Relaxed point defects in GeO2 (Pbcn)

Each is one defect in a periodic cell, named by the atoms that it adds and removes. Nearby atoms may have rearranged, and its site needn't be the most stable one. Unless it was free, the lattice is the bulk crystal's, which may come from another functional.

One O vacancy (Ge32O63, charge +2), loosely relaxed in r2SCAN:
95
Lattice="8.6462 5.3183 0 8.6462 -5.3183 0 0 5.3183 -9.6083" pbc="T T T"
Ge 10.831 2.669 -9.604
Ge 0.036 5.317 -9.599
Ge 6.495 7.989 -9.59
O 9.623 1.414 -8.761
O 5.502 4.092 -8.813
O 9.851 4.071 -8.806
O 14.231 4.109 -8.798
O 5.264 6.747 -8.806
O 9.601 6.735 -8.822
O 13.969 6.706 -8.806
O 9.913 9.377 -8.81
O 3.239 2.726 -8.089
O 11.823 2.843 -8.011
O 7.427 2.889 -8.045
O 3.317 5.486 -8.006
O 7.64 5.504 -8.007
O 12.002 5.474 -8.014
O 7.5 8.163 -7.997
O 7.83 0.129 -7.88
Ge 8.558 1.778 -7.281
Ge 2.377 4.083 -7.322
Ge 4.381 1.556 -7.2
Ge 12.98 1.642 -7.202
Ge 6.452 4.317 -7.21
Ge 10.822 4.288 -7.222
Ge 15.158 4.268 -7.184
Ge 8.649 6.936 -7.216
O 5.494 2.83 -6.406
O 9.82 2.782 -6.425
O 14.155 2.839 -6.386
O 1.171 2.902 -6.432
O 5.304 5.507 -6.394
O 9.652 5.499 -6.411
O 14 5.483 -6.378
O 7.465 -1.223 -5.569
O 3.381 1.443 -5.612
O 7.783 1.381 -5.634
O 11.992 1.424 -5.624
O 7.437 4.069 -5.621
O 11.744 4.083 -5.61
O 3.028 4.154 -5.613
O 7.717 6.753 -5.599
Ge 4.309 0.006 -4.796
Ge 12.965 0.041 -4.793
Ge 2.137 2.675 -4.796
Ge 6.459 2.697 -4.789
Ge 10.803 2.671 -4.806
Ge 15.135 2.651 -4.783
Ge 8.649 5.321 -4.81
Ge 8.478 0.021 -4.603
O 9.86 1.171 -4.086
O 9.545 -1.409 -3.993
O 5.552 1.241 -4.021
O 14.184 1.241 -3.999
O 5.241 3.908 -4.024
O 9.582 3.885 -4.023
O 13.908 3.896 -4.011
O 9.855 6.565 -4.011
O 3.315 -0.175 -3.212
O 11.96 -0.183 -3.221
O 3.143 2.498 -3.209
O 7.484 2.47 -3.221
O 11.785 2.467 -3.224
O 16.131 2.47 -3.184
O 7.644 5.134 -3.212
O 7.562 -0.198 -3.097
Ge 8.643 -1.661 -2.351
Ge 2.162 1.042 -2.404
Ge 10.8 1.012 -2.424
Ge 15.141 1.028 -2.387
Ge 6.431 1.077 -2.365
Ge 4.312 3.711 -2.406
Ge 8.637 3.707 -2.406
Ge 12.955 3.695 -2.415
O 9.808 -2.854 -1.571
O 5.299 -0.171 -1.6
O 9.63 -0.187 -1.604
O 13.972 -0.18 -1.606
O 5.48 2.511 -1.589
O 9.79 2.457 -1.642
O 14.117 2.476 -1.609
O 9.652 5.139 -1.598
O 7.434 -4.089 -0.759
O 3.363 -1.429 -0.813
O 7.684 -1.425 -0.777
O 12.026 -1.417 -0.795
O 3.107 1.24 -0.794
O 11.76 1.217 -0.826
O 7.418 1.251 -0.784
O 7.725 3.898 -0.777
Ge 10.802 2.62 -0.073
Ge 6.436 -2.641 -0.031
Ge 4.318 0.013 -0.021
Ge 8.634 0.005 -0.001
Ge 12.986 -0.004 -0.009

One O vacancy (Ge32O63, charge +1, atomic moments summing to 0.7 μB), relaxed in r2SCAN:
95
Lattice="8.6462 5.3183 0 8.6462 -5.3183 0 0 5.3183 -9.6083" pbc="T T T"
Ge 10.824 2.665 -9.607
Ge 0.021 5.316 -9.605
Ge 6.493 7.982 -9.603
O 9.612 1.414 -8.776
O 5.52 4.089 -8.815
O 9.854 4.071 -8.807
O 14.216 4.105 -8.808
O 5.273 6.748 -8.814
O 9.597 6.735 -8.815
O 13.936 6.733 -8.805
O 9.875 9.388 -8.825
O 3.176 2.809 -8.025
O 11.82 2.844 -8.014
O 7.448 2.868 -8.035
O 3.331 5.496 -8.017
O 7.641 5.494 -8.01
O 11.982 5.491 -8.013
O 7.486 8.151 -8.004
O 7.771 0.136 -7.918
Ge 8.579 1.724 -7.255
Ge 4.338 1.6 -7.203
Ge 12.971 1.623 -7.209
Ge 2.227 4.215 -7.244
Ge 6.46 4.301 -7.207
Ge 10.819 4.281 -7.216
Ge 15.137 4.265 -7.192
Ge 8.643 6.929 -7.21
O 1.153 2.849 -6.404
O 5.489 2.834 -6.405
O 9.823 2.784 -6.417
O 14.135 2.831 -6.395
O 5.311 5.5 -6.395
O 9.645 5.482 -6.408
O 13.979 5.49 -6.398
O 7.441 -1.243 -5.59
O 3.377 1.428 -5.602
O 7.74 1.403 -5.627
O 11.996 1.411 -5.619
O 3.075 4.109 -5.588
O 7.437 4.07 -5.615
O 11.749 4.077 -5.606
O 7.702 6.736 -5.598
Ge 4.32 0.002 -4.803
Ge 12.964 0.018 -4.795
Ge 15.13 2.648 -4.793
Ge 2.151 2.659 -4.797
Ge 6.471 2.681 -4.795
Ge 10.811 2.663 -4.802
Ge 8.649 5.316 -4.806
Ge 8.582 -0.006 -4.725
O 9.874 1.202 -4.051
O 9.58 -1.432 -3.991
O 5.55 1.236 -4.019
O 14.181 1.237 -4.002
O 5.259 3.902 -4.013
O 9.588 3.886 -4.018
O 13.914 3.895 -4.012
O 9.86 6.552 -4.008
O 3.323 -0.175 -3.211
O 7.624 -0.182 -3.172
O 11.97 -0.177 -3.203
O 3.155 2.487 -3.203
O 7.489 2.477 -3.217
O 11.801 2.476 -3.215
O 16.129 2.475 -3.192
O 7.646 5.136 -3.208
Ge 8.646 -1.637 -2.377
Ge 2.164 1.042 -2.402
Ge 10.808 1.028 -2.408
Ge 15.137 1.033 -2.393
Ge 6.469 1.057 -2.392
Ge 4.32 3.704 -2.402
Ge 8.645 3.703 -2.404
Ge 12.963 3.701 -2.411
O 9.806 -2.846 -1.58
O 5.317 -0.172 -1.605
O 9.642 -0.18 -1.599
O 13.972 -0.176 -1.6
O 5.489 2.496 -1.598
O 9.805 2.473 -1.619
O 14.124 2.48 -1.607
O 9.648 5.144 -1.601
O 7.429 -4.088 -0.767
O 3.374 -1.424 -0.805
O 7.689 -1.42 -0.791
O 12.028 -1.418 -0.793
O 3.11 1.24 -0.797
O 7.431 1.243 -0.796
O 11.761 1.233 -0.804
O 7.71 3.899 -0.79
Ge 6.453 -2.644 -0.023
Ge 4.325 0.01 -0.015
Ge 8.642 0.003 -0.001
Ge 12.979 0.002 -0.003
Ge 10.809 2.645 -0.026

One Ge vacancy (Ge31O64, charge -4), loosely relaxed in r2SCAN:
95
Lattice="8.6462 5.3183 0 8.6462 -5.3183 0 0 5.3183 -9.6083" pbc="T T T"
Ge 10.761 2.598 -9.577
Ge 12.962 5.3 -9.598
Ge 10.783 8.026 -9.595
O 9.7 1.441 -8.773
O 5.548 4.075 -8.836
O 9.87 4.106 -8.822
O 14.147 4.058 -8.792
O 5.297 6.748 -8.824
O 9.591 6.713 -8.802
O 13.888 6.732 -8.819
O 9.892 9.335 -8.779
O 3.21 2.808 -7.983
O 7.486 2.847 -8.032
O 11.852 2.858 -8.001
O 3.373 5.486 -8.005
O 7.644 5.482 -8.006
O 11.958 5.477 -7.996
O 7.467 8.126 -7.988
O 7.524 0.228 -7.939
Ge 8.644 1.497 -7.358
Ge 2.138 4.268 -7.261
Ge 4.333 1.597 -7.203
Ge 12.988 1.623 -7.219
Ge 6.489 4.247 -7.228
Ge 10.793 4.242 -7.207
Ge 15.176 4.311 -7.226
Ge 8.644 6.935 -7.212
O 9.656 0.149 -6.394
O 5.505 2.816 -6.397
O 9.803 2.813 -6.415
O 14.139 2.833 -6.396
O 5.338 5.485 -6.403
O 9.637 5.478 -6.404
O 13.936 5.472 -6.385
O 9.812 8.123 -6.388
O 7.43 -1.245 -5.578
O 3.377 1.425 -5.594
O 7.737 1.444 -5.595
O 12.034 1.428 -5.6
O 3.106 4.085 -5.615
O 7.423 4.093 -5.607
O 11.74 4.08 -5.592
O 7.697 6.729 -5.602
Ge 4.322 0.001 -4.806
Ge 8.643 0.014 -4.822
Ge 2.163 2.668 -4.808
Ge 6.533 2.655 -4.799
Ge 10.759 2.666 -4.815
Ge 15.128 2.652 -4.806
Ge 4.322 5.319 -4.807
Ge 8.65 5.306 -4.793
O 9.595 -1.409 -4.013
O 5.551 1.24 -4.023
O 9.869 1.228 -4.007
O 14.185 1.235 -4
O 5.258 3.892 -4.015
O 9.554 3.877 -4.019
O 13.915 3.896 -4.021
O 9.861 6.566 -4.037
O 7.48 -2.803 -3.226
O 3.355 -0.152 -3.229
O 7.654 -0.157 -3.211
O 11.954 -0.164 -3.211
O 3.153 2.487 -3.218
O 7.489 2.508 -3.2
O 11.787 2.505 -3.218
O 7.634 5.172 -3.221
Ge 8.648 -1.614 -2.402
Ge 2.116 1.011 -2.389
Ge 6.498 1.078 -2.407
Ge 10.803 1.075 -2.386
Ge 15.153 1.054 -2.353
Ge 4.303 3.698 -2.395
Ge 12.958 3.723 -2.412
Ge 8.648 3.825 -2.256
O 9.764 5.096 -1.675
O 9.824 -2.805 -1.626
O 5.334 -0.157 -1.619
O 9.648 -0.161 -1.609
O 13.919 -0.166 -1.61
O 5.439 2.463 -1.614
O 9.805 2.475 -1.583
O 14.081 2.513 -1.632
O 7.402 -4.014 -0.836
O 3.403 -1.411 -0.795
O 7.7 -1.392 -0.812
O 11.996 -1.428 -0.789
O 7.422 1.214 -0.793
O 11.745 1.245 -0.778
O 3.146 1.263 -0.822
O 7.591 3.879 -0.841
Ge 6.509 -2.707 -0.021
Ge 4.331 0.021 -0.016
Ge 8.646 0.001 -0.003
Ge 6.531 2.722 -0.039

One Ge vacancy (Ge31O64, charge -3, atomic moments summing to 0.9 μB), loosely relaxed in r2SCAN:
95
Lattice="8.6462 5.3183 0 8.6462 -5.3183 0 0 5.3183 -9.6083" pbc="T T T"
Ge 10.77 2.613 -9.586
Ge 12.962 5.302 -9.598
Ge 10.791 8.01 -9.597
O 9.697 1.435 -8.776
O 5.543 4.077 -8.83
O 9.867 4.1 -8.822
O 14.151 4.059 -8.792
O 5.292 6.746 -8.822
O 9.594 6.711 -8.803
O 13.901 6.728 -8.811
O 9.885 9.327 -8.791
O 7.54 0.216 -7.955
O 3.208 2.811 -7.992
O 7.486 2.846 -8.031
O 11.844 2.854 -8.005
O 3.361 5.49 -8.01
O 7.643 5.484 -8.005
O 11.96 5.479 -7.998
O 7.472 8.134 -7.992
Ge 8.643 1.527 -7.338
Ge 2.14 4.267 -7.263
Ge 4.331 1.599 -7.201
Ge 12.983 1.621 -7.218
Ge 10.795 4.249 -7.208
Ge 6.487 4.254 -7.222
Ge 15.161 4.296 -7.217
Ge 8.646 6.933 -7.212
O 9.637 0.145 -6.415
O 5.504 2.819 -6.398
O 9.803 2.815 -6.415
O 14.138 2.829 -6.396
O 5.332 5.487 -6.403
O 9.638 5.479 -6.403
O 13.941 5.474 -6.387
O 9.813 8.127 -6.395
O 7.43 -1.245 -5.583
O 3.377 1.426 -5.595
O 7.731 1.442 -5.602
O 12.031 1.427 -5.602
O 3.1 4.09 -5.617
O 7.422 4.094 -5.6
O 11.742 4.08 -5.594
O 7.7 6.73 -5.599
Ge 8.638 0.014 -4.82
Ge 2.162 2.67 -4.81
Ge 6.525 2.655 -4.799
Ge 10.766 2.665 -4.815
Ge 15.13 2.651 -4.804
Ge 4.322 5.319 -4.806
Ge 8.654 5.306 -4.793
Ge 12.969 5.319 -4.807
O 9.592 -1.409 -4.016
O 5.549 1.24 -4.021
O 9.869 1.226 -4.015
O 14.191 1.231 -3.997
O 5.261 3.894 -4.013
O 9.561 3.879 -4.012
O 13.914 3.894 -4.02
O 9.861 6.565 -4.032
O 7.479 -2.806 -3.219
O 3.35 -0.154 -3.227
O 7.653 -0.158 -3.211
O 11.959 -0.166 -3.21
O 3.154 2.492 -3.218
O 7.489 2.506 -3.2
O 11.788 2.501 -3.216
O 7.655 5.176 -3.199
Ge 8.646 -1.612 -2.403
Ge 2.131 1.025 -2.398
Ge 6.496 1.073 -2.407
Ge 10.804 1.067 -2.393
Ge 15.151 1.054 -2.351
Ge 4.308 3.7 -2.397
Ge 12.96 3.721 -2.414
Ge 8.648 3.794 -2.277
O 9.75 5.106 -1.659
O 9.819 -2.813 -1.622
O 5.332 -0.159 -1.617
O 9.649 -0.163 -1.609
O 13.931 -0.169 -1.605
O 5.447 2.467 -1.609
O 9.805 2.475 -1.584
O 14.084 2.51 -1.622
O 7.408 -4.006 -0.824
O 3.391 -1.407 -0.803
O 7.698 -1.39 -0.811
O 12 -1.425 -0.792
O 7.424 1.22 -0.793
O 11.749 1.244 -0.784
O 3.141 1.262 -0.823
O 7.594 3.886 -0.838
Ge 6.501 -2.69 -0.018
Ge 4.33 0.019 -0.017
Ge 8.646 0.001 -0.003
Ge 6.522 2.707 -0.029

One interstitial O atom (Ge32O65, charge -2), loosely relaxed in r2SCAN:
97
Lattice="8.6462 5.3183 0 8.6462 -5.3183 0 0 5.3183 -9.6083" pbc="T T T"
Ge 6.558 2.592 -9.573
Ge 8.661 5.296 -9.597
Ge 12.954 5.295 -9.602
Ge 6.501 7.983 -9.599
Ge 10.821 7.98 -9.589
Ge 10.778 2.573 -9.544
O 9.153 1.733 -9.222
O 5.658 4.052 -8.879
O 9.863 9.414 -8.857
O 9.893 4.094 -8.792
O 14.219 4.102 -8.823
O 9.586 6.738 -8.822
O 13.908 6.726 -8.812
O 5.306 6.758 -8.843
O 7.685 0.154 -8.018
O 3.132 2.824 -8.015
O 11.901 2.912 -8.029
O 3.756 5.214 -7.957
O 7.666 5.486 -8.003
O 11.965 5.499 -8.006
O 7.495 8.152 -7.999
O 7.469 2.783 -7.922
O 10.523 0.959 -7.739
Ge 8.826 1.522 -7.226
Ge 4.297 1.641 -7.221
Ge 12.954 1.574 -7.233
Ge 6.495 4.254 -7.21
Ge 10.822 4.275 -7.189
Ge 15.143 4.282 -7.195
Ge 2.121 4.513 -7.241
Ge 8.669 6.94 -7.201
O 14.113 2.815 -6.428
O 5.437 2.864 -6.393
O 9.651 5.494 -6.396
O 13.96 5.502 -6.414
O 9.82 8.142 -6.435
O 9.784 2.903 -6.338
O 5.431 5.531 -6.331
O 9.417 -0.045 -6.19
O 3.371 1.425 -5.606
O 7.682 1.439 -5.586
O 12.034 1.413 -5.592
O 3.083 4.11 -5.629
O 7.434 4.083 -5.586
O 11.765 4.084 -5.582
O 7.71 6.745 -5.592
O 7.332 -1.249 -5.545
Ge 4.323 0.009 -4.81
Ge 10.804 2.648 -4.799
Ge 15.093 2.629 -4.822
Ge 2.126 2.685 -4.847
Ge 6.491 2.654 -4.828
Ge 4.32 5.287 -4.825
Ge 8.643 5.316 -4.804
Ge 8.533 0.009 -4.7
O 9.557 -1.438 -3.977
O 5.545 1.232 -4.01
O 14.142 1.237 -4.004
O 9.834 1.253 -3.971
O 5.269 3.89 -4.002
O 9.602 3.907 -3.993
O 13.892 3.884 -4.012
O 9.866 6.553 -4.027
O 3.196 2.465 -3.257
O 3.332 -0.172 -3.202
O 11.945 -0.186 -3.218
O 7.481 2.485 -3.199
O 11.8 2.476 -3.204
O 16.103 2.467 -3.207
O 7.628 5.14 -3.214
O 7.604 -0.197 -3.135
Ge 8.659 -1.671 -2.388
Ge 10.796 1.038 -2.394
Ge 15.075 1.033 -2.424
Ge 2.177 1.053 -2.422
Ge 6.474 1.071 -2.39
Ge 4.288 3.695 -2.403
Ge 8.651 3.703 -2.409
Ge 12.972 3.68 -2.408
O 9.916 -2.795 -1.69
O 5.334 -0.173 -1.627
O 9.634 -0.173 -1.596
O 13.918 -0.193 -1.619
O 5.481 2.49 -1.599
O 9.817 2.493 -1.591
O 14.125 2.487 -1.598
O 9.64 5.154 -1.64
O 7.744 -1.473 -0.786
O 12.01 -1.454 -0.784
O 3.394 -1.431 -0.811
O 15.951 1.134 -0.84
O 3.095 1.185 -0.759
O 7.434 1.227 -0.79
O 11.75 1.225 -0.796
O 7.704 3.881 -0.811
Ge 4.407 -0.035 -0.027
Ge 8.641 5.335 -0.042

One interstitial O atom (Ge32O65, charge -1, atomic moments summing to 0.9 μB), loosely relaxed in r2SCAN:
97
Lattice="8.6462 5.3183 0 8.6462 -5.3183 0 0 5.3183 -9.6083" pbc="T T T"
Ge 6.502 2.605 -9.605
Ge 4.348 5.292 -9.593
Ge 8.662 5.282 -9.591
Ge 12.957 5.286 -9.596
Ge 6.49 7.956 -9.598
Ge 10.81 7.974 -9.599
O 9.051 1.718 -9.533
Ge 10.776 2.577 -9.524
O 5.579 4.052 -8.825
O 9.881 4.06 -8.768
O 14.242 4.102 -8.822
O 5.292 6.727 -8.805
O 9.591 6.731 -8.811
O 13.897 6.731 -8.801
O 9.874 9.434 -8.825
O 10.234 1.335 -8.106
O 7.716 0.169 -7.99
O 3.143 2.825 -8.004
O 7.479 2.8 -7.963
O 11.966 2.941 -7.976
O 7.659 5.471 -8
O 11.964 5.503 -7.999
O 7.501 8.141 -8.002
O 3.489 5.375 -7.942
Ge 4.315 1.615 -7.206
Ge 8.708 1.618 -7.155
Ge 12.993 1.618 -7.19
Ge 2.148 4.301 -7.199
Ge 6.489 4.253 -7.2
Ge 10.843 4.263 -7.17
Ge 15.161 4.281 -7.198
Ge 8.66 6.918 -7.198
O 5.473 2.832 -6.388
O 14.161 2.827 -6.393
O 5.374 5.501 -6.365
O 9.656 5.489 -6.393
O 13.98 5.487 -6.406
O 9.816 8.138 -6.408
O 9.632 0.104 -6.284
O 9.797 2.909 -6.293
O 7.427 -1.24 -5.579
O 3.381 1.403 -5.605
O 7.704 1.416 -5.577
O 12.016 1.404 -5.599
O 3.123 4.053 -5.604
O 7.436 4.069 -5.589
O 11.784 4.082 -5.559
O 7.71 6.735 -5.591
Ge 4.342 -0.001 -4.796
Ge 8.637 -0.009 -4.76
Ge 2.164 2.648 -4.806
Ge 6.486 2.657 -4.796
Ge 10.822 2.659 -4.77
Ge 15.141 2.656 -4.798
Ge 4.315 5.288 -4.809
Ge 8.651 5.308 -4.798
O 9.586 -1.437 -4.011
O 5.561 1.221 -4.005
O 9.85 1.249 -3.97
O 14.152 1.241 -4.023
O 5.275 3.894 -3.993
O 9.606 3.905 -3.983
O 13.927 3.894 -3.997
O 9.873 6.542 -4.019
O 3.241 2.427 -3.259
O 3.338 -0.179 -3.192
O 7.644 -0.194 -3.178
O 11.936 -0.2 -3.215
O 7.486 2.474 -3.196
O 11.814 2.474 -3.189
O 16.119 2.462 -3.196
O 7.627 5.133 -3.216
Ge 8.665 -1.647 -2.403
Ge 2.169 1.043 -2.403
Ge 6.489 1.038 -2.386
Ge 10.805 1.03 -2.383
Ge 15.058 1.015 -2.437
Ge 4.287 3.676 -2.389
Ge 8.651 3.693 -2.411
Ge 12.971 3.701 -2.394
O 9.987 -2.717 -1.76
O 5.327 -0.177 -1.589
O 9.632 -0.171 -1.583
O 13.895 -0.205 -1.627
O 5.488 2.47 -1.59
O 9.816 2.484 -1.588
O 14.107 2.49 -1.608
O 9.636 5.128 -1.639
O 7.721 -1.474 -0.792
O 12.018 -1.463 -0.759
O 3.38 -1.429 -0.786
O 15.845 1.082 -0.817
O 3.09 1.195 -0.759
O 7.435 1.21 -0.78
O 11.751 1.223 -0.784
O 7.706 3.85 -0.805
Ge 8.604 5.294 -0.044

One interstitial Ge atom (Ge33O64, charge +4), loosely relaxed in r2SCAN:
97
Lattice="8.6462 5.3183 0 8.6462 -5.3183 0 0 5.3183 -9.6083" pbc="T T T"
O 5.301 6.702 -8.857
O 14.155 4.041 -8.792
O 5.474 4.088 -8.814
O 9.886 4.061 -8.791
O 9.589 6.718 -8.813
O 13.947 6.732 -8.817
O 9.852 9.359 -8.819
O 9.616 1.434 -8.696
O 3.173 2.74 -8.061
O 7.444 2.91 -8.099
O 7.618 0.156 -8.04
O 11.82 2.685 -7.978
O 3.272 5.408 -7.954
O 7.618 5.487 -8.027
O 12.014 5.462 -8.024
O 7.45 8.134 -8.006
Ge 10.805 1.336 -7.212
Ge 4.356 1.585 -7.204
Ge 8.252 1.646 -7.22
Ge 13.358 1.649 -7.203
Ge 2.157 3.984 -7.213
Ge 6.469 4.271 -7.223
Ge 15.137 4.272 -7.202
Ge 10.802 4.408 -7.211
Ge 8.603 6.903 -7.222
O 9.683 0.096 -6.472
O 9.789 2.69 -6.45
O 5.511 2.817 -6.42
O 5.341 5.474 -6.386
O 9.591 5.463 -6.4
O 13.988 5.489 -6.399
O 9.786 8.061 -6.365
O 14.164 2.912 -6.326
O 11.995 1.434 -5.73
O 7.486 -1.227 -5.611
O 3.372 1.4 -5.612
O 7.66 1.387 -5.566
O 3.105 4.042 -5.607
O 7.451 4.041 -5.633
O 11.72 4.062 -5.633
O 7.66 6.733 -5.609
Ge 4.341 0.02 -4.794
Ge 8.652 -0.011 -4.761
Ge 2.167 2.629 -4.753
Ge 6.455 2.686 -4.773
Ge 4.315 5.296 -4.788
Ge 8.597 5.341 -4.791
Ge 15.184 2.694 -4.745
Ge 10.798 2.772 -4.673
O 9.9 1.232 -4.062
O 9.603 -1.424 -3.998
O 14.162 1.25 -4.032
O 5.524 1.253 -4.001
O 5.265 3.902 -4.016
O 9.556 3.914 -4.014
O 13.925 3.912 -4.014
O 9.847 6.541 -3.999
O 3.304 -0.205 -3.227
O 7.65 -0.173 -3.203
O 11.967 -0.193 -3.222
O 3.158 2.461 -3.173
O 7.481 2.478 -3.215
O 11.836 2.459 -3.214
O 16.141 2.47 -3.186
O 7.624 5.129 -3.21
Ge 8.634 -1.612 -2.399
Ge 2.153 1.005 -2.406
Ge 6.48 1.042 -2.408
Ge 10.808 1.005 -2.412
Ge 15.126 1.025 -2.408
Ge 4.34 3.688 -2.412
Ge 8.621 3.688 -2.405
Ge 12.974 3.704 -2.419
O 9.771 -2.859 -1.602
O 5.312 -0.174 -1.614
O 9.656 -0.203 -1.59
O 13.983 -0.19 -1.607
O 5.478 2.477 -1.599
O 9.803 2.463 -1.644
O 14.113 2.47 -1.63
O 9.64 5.126 -1.595
O 7.446 -4.069 -0.785
O 3.357 -1.424 -0.819
O 7.681 -1.407 -0.804
O 12.049 -1.404 -0.804
O 3.063 1.23 -0.756
O 11.761 1.223 -0.819
O 7.437 1.254 -0.816
O 7.694 3.903 -0.801
Ge 6.425 -2.626 -0.072
Ge 10.809 -2.548 -0.143
Ge 4.31 -0.012 -0.056
Ge 10.794 2.627 -0.064
Ge 8.619 0.019 -0.023
Ge 13.007 0.021 -0.025
Ge 6.505 2.686 -0.043
Ge 8.645 5.295 -0.028

One interstitial Ge atom (Ge33O64, charge +2), loosely relaxed in r2SCAN:
97
Lattice="8.6462 5.3183 0 8.6462 -5.3183 0 0 5.3183 -9.6083" pbc="T T T"
Ge 6.452 7.987 -9.591
Ge 10.809 7.967 -9.601
Ge 8.554 10.546 -9.587
Ge 8.504 5.417 -9.537
Ge 11.14 1.77 -9.021
O 5.569 4.042 -8.788
O 14.176 4.084 -8.799
O 5.241 6.721 -8.813
O 9.538 6.797 -8.801
O 13.936 6.767 -8.784
O 9.862 9.389 -8.812
O 9.444 1.286 -8.747
O 9.733 4.274 -8.699
O 3.247 5.582 -8.075
O 7.576 0.155 -7.978
O 7.502 2.834 -8.006
O 3.165 2.856 -7.993
O 7.549 5.549 -7.963
O 11.976 5.5 -8.02
O 7.459 8.158 -7.996
O 11.964 2.842 -7.795
Ge 4.309 1.614 -7.179
Ge 8.572 1.593 -7.155
Ge 2.114 4.229 -7.18
Ge 6.507 4.234 -7.175
Ge 10.82 4.317 -7.16
Ge 15.117 4.277 -7.172
Ge 8.627 6.956 -7.169
Ge 13.118 1.596 -7.093
O 9.636 0.167 -6.4
O 1.152 2.825 -6.372
O 5.501 2.809 -6.394
O 9.825 2.802 -6.438
O 14.178 2.837 -6.357
O 5.297 5.423 -6.401
O 9.623 5.498 -6.395
O 13.945 5.481 -6.385
O 7.44 -1.237 -5.576
O 3.372 1.423 -5.578
O 7.688 1.403 -5.563
O 12.037 1.394 -5.583
O 3.098 4.076 -5.597
O 7.45 4.053 -5.592
O 11.74 4.088 -5.566
O 7.686 6.724 -5.582
Ge 8.668 -0.01 -4.809
Ge 12.949 -0.013 -4.781
Ge 6.486 2.648 -4.796
Ge 10.806 2.642 -4.817
Ge 15.133 2.649 -4.796
Ge 2.166 2.653 -4.773
Ge 8.651 5.304 -4.801
Ge 12.967 5.31 -4.79
O 9.581 -1.417 -4.009
O 5.522 1.243 -4
O 9.874 1.22 -3.995
O 14.179 1.215 -4.017
O 5.283 3.892 -4.029
O 9.601 3.873 -4.013
O 13.932 3.89 -4.01
O 9.878 6.527 -4.024
O 3.348 -0.203 -3.197
O 11.981 -0.19 -3.192
O 7.673 -0.129 -3.191
O 3.145 2.494 -3.152
O 7.471 2.486 -3.198
O 11.82 2.47 -3.218
O 16.088 2.458 -3.235
O 7.672 5.133 -3.206
Ge 8.501 -1.618 -2.498
Ge 2.153 0.978 -2.431
Ge 15.147 1.018 -2.42
Ge 6.465 1.062 -2.417
Ge 10.857 1.064 -2.411
Ge 4.4 3.703 -2.437
Ge 8.663 3.681 -2.412
Ge 12.99 3.658 -2.423
O 9.652 -2.865 -1.794
O 5.425 -0.254 -1.63
O 14.043 -0.178 -1.614
O 9.807 2.44 -1.599
O 5.468 2.462 -1.587
O 14.158 2.456 -1.597
O 9.642 5.115 -1.572
O 9.725 -0.285 -1.517
O 3.239 1.019 -0.892
O 7.442 -4.107 -0.793
O 3.434 -1.502 -0.789
O 7.729 -1.425 -0.778
O 12.173 -1.307 -0.845
O 11.757 1.226 -0.78
O 7.404 1.253 -0.804
O 7.681 3.847 -0.808
Ge 10.479 -1.793 -0.57
Ge 4.472 -0.122 -0.058
Ge 6.519 -2.692 -0.003
Ge 13.064 0.068 -0.005

One interstitial Ge atom (Ge33O64, charge +3, atomic moments summing to 0.9 μB), loosely relaxed in r2SCAN:
97
Lattice="8.6462 5.3183 0 8.6462 -5.3183 0 0 5.3183 -9.6083" pbc="T T T"
Ge 13.065 5.382 -9.598
Ge 6.458 7.992 -9.592
Ge 10.809 7.966 -9.601
Ge 8.554 10.55 -9.602
Ge 8.485 5.42 -9.535
Ge 11.147 1.68 -8.959
O 9.438 1.363 -8.795
O 5.571 4.038 -8.788
O 14.183 4.087 -8.793
O 5.241 6.719 -8.811
O 9.544 6.777 -8.799
O 13.935 6.765 -8.778
O 9.863 9.404 -8.814
O 9.755 4.219 -8.72
O 3.257 5.552 -8.063
O 7.602 0.166 -7.99
O 3.156 2.848 -7.993
O 7.5 2.836 -8.007
O 7.557 5.536 -7.962
O 11.974 5.491 -8.017
O 7.463 8.159 -7.997
O 11.944 2.836 -7.852
Ge 4.31 1.616 -7.174
Ge 8.568 1.606 -7.151
Ge 2.104 4.212 -7.171
Ge 6.503 4.229 -7.17
Ge 10.818 4.327 -7.151
Ge 15.133 4.288 -7.174
Ge 8.623 6.954 -7.169
Ge 13.14 1.599 -7.088
O 9.64 0.175 -6.412
O 1.144 2.82 -6.366
O 5.497 2.812 -6.391
O 9.835 2.804 -6.447
O 14.174 2.852 -6.361
O 5.301 5.424 -6.398
O 9.619 5.496 -6.396
O 13.954 5.486 -6.389
O 7.447 -1.238 -5.578
O 3.367 1.417 -5.577
O 7.69 1.403 -5.564
O 12.039 1.398 -5.597
O 7.452 4.048 -5.593
O 3.09 4.074 -5.59
O 11.754 4.078 -5.578
O 7.679 6.721 -5.584
Ge 4.331 -0.008 -4.793
Ge 8.672 -0.008 -4.81
Ge 12.945 -0.014 -4.781
Ge 2.164 2.648 -4.77
Ge 6.486 2.648 -4.796
Ge 10.808 2.646 -4.821
Ge 15.133 2.648 -4.796
Ge 8.64 5.303 -4.798
O 9.579 -1.421 -3.995
O 5.519 1.248 -3.999
O 9.881 1.221 -4.002
O 14.171 1.216 -4.015
O 5.281 3.894 -4.028
O 9.605 3.878 -4.015
O 13.939 3.893 -4.007
O 9.863 6.535 -4.013
O 3.352 -0.2 -3.195
O 11.978 -0.198 -3.179
O 7.669 -0.129 -3.194
O 16.09 2.443 -3.231
O 7.475 2.485 -3.201
O 11.827 2.474 -3.225
O 7.664 5.127 -3.202
O 3.137 2.492 -3.144
Ge 8.478 -1.622 -2.504
Ge 2.154 0.969 -2.441
Ge 15.132 1.008 -2.418
Ge 6.468 1.067 -2.422
Ge 10.867 1.082 -2.421
Ge 4.404 3.69 -2.441
Ge 8.663 3.679 -2.417
Ge 12.994 3.661 -2.424
O 9.674 -2.858 -1.739
O 5.415 -0.241 -1.631
O 14.017 -0.189 -1.602
O 9.815 2.446 -1.599
O 5.471 2.46 -1.585
O 14.154 2.455 -1.595
O 9.645 5.123 -1.575
O 9.715 -0.257 -1.528
O 3.216 1.076 -0.871
O 7.435 -4.11 -0.799
O 3.428 -1.481 -0.792
O 7.73 -1.424 -0.781
O 12.18 -1.386 -0.797
O 11.756 1.209 -0.777
O 7.401 1.256 -0.805
O 7.683 3.849 -0.813
Ge 10.471 -1.702 -0.632
Ge 4.487 -0.124 -0.057
Ge 6.513 -2.698 -0.001
